Relaxed structures from a DFT study of cyclo[C(CH)CCCHCH] adsorbed on Si-terminated PtSi(011) (axes b < a < c)

They can include metastable forms and reference structures, such as a clean host or a free molecule. Learned potentials proposed many of the starting structures, and made any amorphous part.

A slab (C6H3Pt48Si48), relaxed in rev-vdW-DF2 with the first 48 atoms held:
105
Lattice="13.2958 0 0 -5.9615 11.8844 0 0 0 25" pbc="T T F"
Si 6.135 1.099 6
Si 12.101 1.52 6
Si 1.321 4.07 6
Si 7.286 4.491 6
Si -3.494 7.041 6
Si 2.472 7.462 6
Si 4.988 10.012 6
Si -2.342 10.433 6
Pt 3.877 0.831 6.859
Pt 8.06 2.352 6.859
Pt -0.938 3.802 6.859
Pt 3.245 5.323 6.859
Pt 7.544 6.773 6.859
Pt -1.569 8.294 6.859
Pt 2.729 9.744 6.859
Pt 6.912 11.265 6.859
Pt 10.164 0.376 7.21
Pt 1.167 1.826 7.21
Pt 5.35 3.347 7.21
Pt 9.648 4.797 7.21
Pt 0.535 6.318 7.21
Pt 4.834 7.768 7.21
Pt -4.279 9.289 7.21
Pt 0.019 10.739 7.21
Si 7.906 0.108 8.069
Si 10.422 2.658 8.069
Si 3.091 3.079 8.069
Si 5.607 5.629 8.069
Si -1.723 6.051 8.069
Si 0.793 8.601 8.069
Si 6.758 9.022 8.069
Si -4.021 11.572 8.069
Si 4.608 0.151 9.099
Si 7.124 2.701 9.099
Si -0.206 3.122 9.099
Si 2.31 5.672 9.099
Si 8.275 6.093 9.099
Si -2.505 8.643 9.099
Si 3.461 9.065 9.099
Si 5.977 11.615 9.099
Pt 0.567 0.984 9.958
Pt 4.866 2.433 9.958
Pt 9.049 3.955 9.958
Pt 0.051 5.405 9.958
Pt 4.234 6.926 9.958
Pt 8.533 8.376 9.958
Pt -0.58 9.897 9.958
Pt 3.719 11.347 9.958
Pt -3.288 10.854 10.214
Pt 6.959 0.453 10.334
Pt 11.179 1.971 10.255
Pt 2.135 3.463 10.296
Pt 6.348 4.943 10.276
Pt -2.668 6.413 10.26
Pt 1.56 7.905 10.283
Pt 5.798 9.389 10.258
Si 2.827 1.289 11.065
Si 8.96 1.635 11.138
Si -1.953 4.268 11.124
Si 4.115 4.636 11.146
Si 6.511 7.251 11.12
Si -0.668 7.564 11.11
Si 1.743 10.204 11.122
Si 7.785 10.555 11.117
Si 5.566 1.704 12.193
Si -1.568 10.14 12.246
Si -0.39 1.256 12.301
Si 8.084 4.224 12.285
Si 0.774 4.635 12.315
Si 3.231 7.179 12.31
Si 9.201 7.593 12.281
Si 4.394 10.585 12.293
Pt 10.568 1.012 13.047
Pt 10.061 5.427 13.033
Pt 5.214 8.397 13.04
Pt -3.918 9.889 13.016
Pt 3.533 0.416 13.12
Pt 1.583 2.449 13.121
Pt 5.759 3.954 13.076
Pt 0.923 6.936 13.137
Pt 0.376 11.482 13.145
Pt 7.886 1.968 13.223
Pt -1.19 3.423 13.208
Pt 7.252 6.369 13.194
Pt -1.77 7.86 13.183
Pt 2.435 9.387 13.234
Pt 6.7 10.838 13.204
Pt 3.089 4.904 13.291
Si 3.932 2.678 14.11
Si 0.179 9.128 14.117
Si 1.284 0.193 14.185
Si 9.832 3.184 14.178
Si -0.978 5.708 14.173
Si 5.001 6.166 14.187
Si 7.481 8.668 14.163
Si 2.722 11.661 14.195
C 5.187 0.097 14.848
C 4.452 1.253 15.271
C -0.53 9.656 15.754
C -0.934 10.957 15.899
H -0.747 8.93 16.545
C 3.88 0.934 16.589
C -1.713 11.561 16.971
H 3.264 1.626 17.162
H -1.983 11.058 17.897

A slab (C6H3Pt48Si48), relaxed in rev-vdW-DF2 with the first 48 atoms held:
105
Lattice="13.2958 0 0 -5.9615 11.8844 0 0 0 25" pbc="T T F"
Si 6.135 1.099 6
Si 12.101 1.52 6
Si 1.321 4.07 6
Si 7.286 4.491 6
Si -3.494 7.041 6
Si 2.472 7.462 6
Si 4.988 10.012 6
Si -2.342 10.433 6
Pt 3.877 0.831 6.859
Pt 8.06 2.352 6.859
Pt -0.938 3.802 6.859
Pt 3.245 5.323 6.859
Pt 7.544 6.773 6.859
Pt -1.569 8.294 6.859
Pt 2.729 9.744 6.859
Pt 6.912 11.265 6.859
Pt 10.164 0.376 7.21
Pt 1.167 1.826 7.21
Pt 5.35 3.347 7.21
Pt 9.648 4.797 7.21
Pt 0.535 6.318 7.21
Pt 4.834 7.768 7.21
Pt -4.279 9.289 7.21
Pt 0.019 10.739 7.21
Si 7.906 0.108 8.069
Si 10.422 2.658 8.069
Si 3.091 3.079 8.069
Si 5.607 5.629 8.069
Si -1.723 6.051 8.069
Si 0.793 8.601 8.069
Si 6.758 9.022 8.069
Si -4.021 11.572 8.069
Si 4.608 0.151 9.099
Si 7.124 2.701 9.099
Si -0.206 3.122 9.099
Si 2.31 5.672 9.099
Si 8.275 6.093 9.099
Si -2.505 8.643 9.099
Si 3.461 9.065 9.099
Si 5.977 11.615 9.099
Pt 0.567 0.984 9.958
Pt 4.866 2.433 9.958
Pt 9.049 3.955 9.958
Pt 0.051 5.405 9.958
Pt 4.234 6.926 9.958
Pt 8.533 8.376 9.958
Pt -0.58 9.897 9.958
Pt 3.719 11.347 9.958
Pt -2.678 6.403 10.246
Pt 6.961 0.467 10.275
Pt 11.176 1.962 10.252
Pt 2.138 3.45 10.256
Pt 6.355 4.944 10.264
Pt 1.554 7.914 10.289
Pt 5.803 9.392 10.292
Pt -3.283 10.881 10.261
Si 2.844 1.307 11.122
Si 8.952 1.639 11.126
Si -1.953 4.262 11.114
Si 4.121 4.62 11.126
Si 6.484 7.244 11.123
Si -0.683 7.565 11.134
Si 1.729 10.21 11.141
Si 7.777 10.586 11.121
Si 9.204 7.581 12.214
Si -1.533 10.165 12.241
Si -0.42 1.226 12.307
Si 5.543 1.673 12.29
Si 8.046 4.191 12.279
Si 0.724 4.653 12.295
Si 3.24 7.201 12.314
Si 4.413 10.546 12.305
Pt -3.851 9.986 12.945
Pt 10.556 0.98 13.04
Pt 1.552 2.454 13.039
Pt 5.737 3.985 13.032
Pt 10.021 5.384 12.986
Pt 0.405 11.358 13.047
Pt 0.906 6.951 13.111
Pt 3.605 0.487 13.211
Pt 7.841 1.907 13.205
Pt -1.223 3.413 13.206
Pt 3.022 4.902 13.21
Pt 7.257 6.392 13.209
Pt 5.215 8.358 13.151
Pt 6.717 10.817 13.242
Pt -1.822 7.841 13.274
Pt 2.448 9.383 13.275
Si 7.607 8.665 14.084
Si 1.319 0.215 14.187
Si 3.83 2.765 14.185
Si 9.786 3.151 14.156
Si -0.973 5.69 14.187
Si 4.969 6.105 14.185
Si 0.144 9.11 14.16
Si 2.694 11.658 14.164
C -2.851 8.707 14.898
C -4.216 8.903 15.264
C -0.681 9.63 15.756
C -2.029 9.421 15.899
C -4.224 9.678 16.511
H -0.143 10.227 16.502
C -2.941 9.952 16.899
H 8.165 9.966 17.042
H -2.638 10.498 17.791

A slab (C6H3Pt48Si48), relaxed in rev-vdW-DF2 with the first 48 atoms held:
105
Lattice="13.2958 0 0 -5.9615 11.8844 0 0 0 25" pbc="T T F"
Si 6.135 1.099 6
Si 12.101 1.52 6
Si 1.321 4.07 6
Si 7.286 4.491 6
Si -3.494 7.041 6
Si 2.472 7.462 6
Si 4.988 10.012 6
Si -2.342 10.433 6
Pt 3.877 0.831 6.859
Pt 8.06 2.352 6.859
Pt -0.938 3.802 6.859
Pt 3.245 5.323 6.859
Pt 7.544 6.773 6.859
Pt -1.569 8.294 6.859
Pt 2.729 9.744 6.859
Pt 6.912 11.265 6.859
Pt 10.164 0.376 7.21
Pt 1.167 1.826 7.21
Pt 5.35 3.347 7.21
Pt 9.648 4.797 7.21
Pt 0.535 6.318 7.21
Pt 4.834 7.768 7.21
Pt -4.279 9.289 7.21
Pt 0.019 10.739 7.21
Si 7.906 0.108 8.069
Si 10.422 2.658 8.069
Si 3.091 3.079 8.069
Si 5.607 5.629 8.069
Si -1.723 6.051 8.069
Si 0.793 8.601 8.069
Si 6.758 9.022 8.069
Si -4.021 11.572 8.069
Si 4.608 0.151 9.099
Si 7.124 2.701 9.099
Si -0.206 3.122 9.099
Si 2.31 5.672 9.099
Si 8.275 6.093 9.099
Si -2.505 8.643 9.099
Si 3.461 9.065 9.099
Si 5.977 11.615 9.099
Pt 0.567 0.984 9.958
Pt 4.866 2.433 9.958
Pt 9.049 3.955 9.958
Pt 0.051 5.405 9.958
Pt 4.234 6.926 9.958
Pt 8.533 8.376 9.958
Pt -0.58 9.897 9.958
Pt 3.719 11.347 9.958
Pt 1.536 7.905 10.246
Pt 6.951 0.481 10.29
Pt 11.166 1.974 10.275
Pt 2.143 3.44 10.265
Pt 6.366 4.941 10.292
Pt -2.683 6.413 10.253
Pt 5.81 9.372 10.261
Pt -3.263 10.886 10.257
Si 2.856 1.298 11.126
Si 8.925 1.667 11.141
Si -1.976 4.279 11.126
Si 4.141 4.587 11.123
Si 6.55 7.241 11.121
Si -0.703 7.593 11.114
Si 1.68 10.209 11.134
Si 7.801 10.556 11.122
Si 3.223 7.167 12.213
Si 4.386 10.614 12.241
Si -0.417 1.247 12.29
Si 5.558 1.667 12.315
Si 8.022 4.214 12.305
Si 0.712 4.613 12.279
Si 9.192 7.601 12.308
Si -1.553 10.161 12.295
Pt 5.265 8.462 12.944
Pt 10.545 0.996 13.047
Pt 1.563 2.456 13.032
Pt 10.013 5.418 13.04
Pt 0.893 6.913 12.985
Pt -3.891 9.915 13.039
Pt 0.42 11.353 13.112
Pt 3.6 0.442 13.21
Pt -1.237 3.406 13.205
Pt 5.707 3.951 13.152
Pt 3.034 4.894 13.207
Pt 7.231 6.396 13.242
Pt -1.789 7.864 13.206
Pt 6.726 10.866 13.211
Pt 7.864 1.937 13.277
Pt 2.438 9.313 13.273
Si 4.908 6.226 14.082
Si 1.328 0.205 14.185
Si 3.803 2.721 14.186
Si 9.787 3.177 14.165
Si -0.998 5.702 14.156
Si 7.507 8.701 14.187
Si 0.135 9.107 14.187
Si 2.692 11.638 14.161
C 3.674 8.78 14.896
C 4.458 7.646 15.263
C 3.526 11.132 15.757
C 3.943 9.834 15.899
C 5.153 7.984 16.512
H 3.819 11.879 16.504
C 4.825 9.254 16.9
H 5.815 7.301 17.043
H 5.176 9.769 17.793

A slab (C6H3Pt48Si48), relaxed in rev-vdW-DF2 with the first 48 atoms held:
105
Lattice="13.2958 0 0 -5.9615 11.8844 0 0 0 25" pbc="T T F"
Si 6.135 1.099 6
Si 12.101 1.52 6
Si 1.321 4.07 6
Si 7.286 4.491 6
Si -3.494 7.041 6
Si 2.472 7.462 6
Si 4.988 10.012 6
Si -2.342 10.433 6
Pt 3.877 0.831 6.859
Pt 8.06 2.352 6.859
Pt -0.938 3.802 6.859
Pt 3.245 5.323 6.859
Pt 7.544 6.773 6.859
Pt -1.569 8.294 6.859
Pt 2.729 9.744 6.859
Pt 6.912 11.265 6.859
Pt 10.164 0.376 7.21
Pt 1.167 1.826 7.21
Pt 5.35 3.347 7.21
Pt 9.648 4.797 7.21
Pt 0.535 6.318 7.21
Pt 4.834 7.768 7.21
Pt -4.279 9.289 7.21
Pt 0.019 10.739 7.21
Si 7.906 0.108 8.069
Si 10.422 2.658 8.069
Si 3.091 3.079 8.069
Si 5.607 5.629 8.069
Si -1.723 6.051 8.069
Si 0.793 8.601 8.069
Si 6.758 9.022 8.069
Si -4.021 11.572 8.069
Si 4.608 0.151 9.099
Si 7.124 2.701 9.099
Si -0.206 3.122 9.099
Si 2.31 5.672 9.099
Si 8.275 6.093 9.099
Si -2.505 8.643 9.099
Si 3.461 9.065 9.099
Si 5.977 11.615 9.099
Pt 0.567 0.984 9.958
Pt 4.866 2.433 9.958
Pt 9.049 3.955 9.958
Pt 0.051 5.405 9.958
Pt 4.234 6.926 9.958
Pt 8.533 8.376 9.958
Pt -0.58 9.897 9.958
Pt 3.719 11.347 9.958
Pt 5.812 9.393 10.226
Pt 6.954 0.465 10.284
Pt 11.162 1.972 10.27
Pt 2.132 3.435 10.254
Pt 6.372 4.942 10.303
Pt -2.686 6.418 10.259
Pt 1.538 7.925 10.264
Pt -3.27 10.882 10.257
Si 2.838 1.3 11.128
Si 8.922 1.657 11.13
Si -1.994 4.278 11.127
Si 4.14 4.58 11.107
Si 6.54 7.248 11.119
Si -0.714 7.599 11.102
Si 7.793 10.562 11.115
Si 1.727 10.212 11.199
Si 3.195 7.16 12.174
Si -0.48 1.24 12.291
Si 5.494 1.699 12.321
Si 7.959 4.252 12.32
Si 0.645 4.59 12.267
Si 9.153 7.616 12.312
Si -1.601 10.172 12.296
Si 4.342 10.595 12.268
Pt 5.196 8.412 12.908
Pt 10.478 1.004 13.047
Pt 1.503 2.436 13.029
Pt 9.961 5.444 13.032
Pt 0.845 6.901 12.96
Pt 2.953 4.883 13.121
Pt -3.917 9.915 13.061
Pt 0.394 11.342 13.094
Pt 3.553 0.45 13.22
Pt 7.774 1.957 13.2
Pt -1.302 3.406 13.215
Pt 5.629 4.016 13.189
Pt -1.794 7.883 13.222
Pt 6.662 10.832 13.18
Pt 7.174 6.44 13.286
Pt 2.494 9.239 13.389
Si 4.808 6.287 14.124
Si 1.255 0.189 14.176
Si 3.746 2.746 14.176
Si 9.723 3.193 14.198
Si -1.043 5.701 14.151
Si 7.44 8.716 14.172
Si 0.151 9.119 14.153
Si 2.646 11.665 14.154
C 2.715 8.012 15.072
C 3.633 7.014 15.423
C 0.479 8.66 15.955
C 1.699 8.084 16.157
H -0.295 8.63 16.727
C 3.285 6.566 16.781
C 2.174 7.221 17.233
H 3.846 5.812 17.334
H 1.682 7.088 18.194

A slab (C6H3Pt48Si48), relaxed in rev-vdW-DF2 with the first 48 atoms held:
105
Lattice="13.2958 0 0 -5.9615 11.8844 0 0 0 25" pbc="T T F"
Si 6.135 1.099 6
Si 12.101 1.52 6
Si 1.321 4.07 6
Si 7.286 4.491 6
Si -3.494 7.041 6
Si 2.472 7.462 6
Si 4.988 10.012 6
Si -2.342 10.433 6
Pt 3.877 0.831 6.859
Pt 8.06 2.352 6.859
Pt -0.938 3.802 6.859
Pt 3.245 5.323 6.859
Pt 7.544 6.773 6.859
Pt -1.569 8.294 6.859
Pt 2.729 9.744 6.859
Pt 6.912 11.265 6.859
Pt 10.164 0.376 7.21
Pt 1.167 1.826 7.21
Pt 5.35 3.347 7.21
Pt 9.648 4.797 7.21
Pt 0.535 6.318 7.21
Pt 4.834 7.768 7.21
Pt -4.279 9.289 7.21
Pt 0.019 10.739 7.21
Si 7.906 0.108 8.069
Si 10.422 2.658 8.069
Si 3.091 3.079 8.069
Si 5.607 5.629 8.069
Si -1.723 6.051 8.069
Si 0.793 8.601 8.069
Si 6.758 9.022 8.069
Si -4.021 11.572 8.069
Si 4.608 0.151 9.099
Si 7.124 2.701 9.099
Si -0.206 3.122 9.099
Si 2.31 5.672 9.099
Si 8.275 6.093 9.099
Si -2.505 8.643 9.099
Si 3.461 9.065 9.099
Si 5.977 11.615 9.099
Pt 0.567 0.984 9.958
Pt 4.866 2.433 9.958
Pt 9.049 3.955 9.958
Pt 0.051 5.405 9.958
Pt 4.234 6.926 9.958
Pt 8.533 8.376 9.958
Pt -0.58 9.897 9.958
Pt 3.719 11.347 9.958
Pt 5.803 9.374 10.246
Pt 6.95 0.478 10.292
Pt 11.16 1.968 10.261
Pt 2.146 3.438 10.275
Pt 6.362 4.933 10.252
Pt -2.676 6.421 10.256
Pt 1.541 7.915 10.264
Pt -3.26 10.885 10.29
Si 2.877 1.297 11.141
Si 8.924 1.673 11.122
Si -1.97 4.278 11.122
Si 4.138 4.61 11.126
Si 6.528 7.233 11.114
Si -0.693 7.591 11.126
Si 1.67 10.215 11.123
Si 7.798 10.536 11.134
Si -0.386 1.252 12.241
Si 4.389 10.553 12.213
Si 5.56 1.632 12.305
Si 8.061 4.197 12.307
Si 0.729 4.644 12.29
Si 3.231 7.162 12.279
Si 9.206 7.624 12.295
Si -1.574 10.173 12.314
Pt 10.592 1.073 12.945
Pt 1.552 2.444 13.047
Pt 5.742 3.951 13.04
Pt 10.034 5.425 13.039
Pt 0.922 6.956 13.032
Pt 5.206 8.355 12.985
Pt -3.909 9.923 13.111
Pt 7.864 1.904 13.243
Pt -1.21 3.458 13.211
Pt 3.026 4.878 13.205
Pt 7.259 6.384 13.206
Pt -1.792 7.873 13.21
Pt 2.442 9.363 13.208
Pt 0.401 11.329 13.152
Pt 3.595 0.47 13.276
Pt 6.659 10.813 13.273
Si 2.793 11.636 14.084
Si 1.29 0.196 14.16
Si 3.841 2.745 14.165
Si 9.801 3.185 14.187
Si -0.984 5.736 14.185
Si 4.972 6.122 14.156
Si 7.508 8.662 14.187
Si 0.154 9.076 14.185
C 5.629 11.677 14.898
C 4.264 11.869 15.266
C 0.465 0.714 15.757
C 12.413 0.504 15.9
C 10.218 0.754 16.517
H 1.002 1.308 16.505
C 11.501 1.029 16.904
H 9.312 1.039 17.05
H 11.805 1.571 17.798
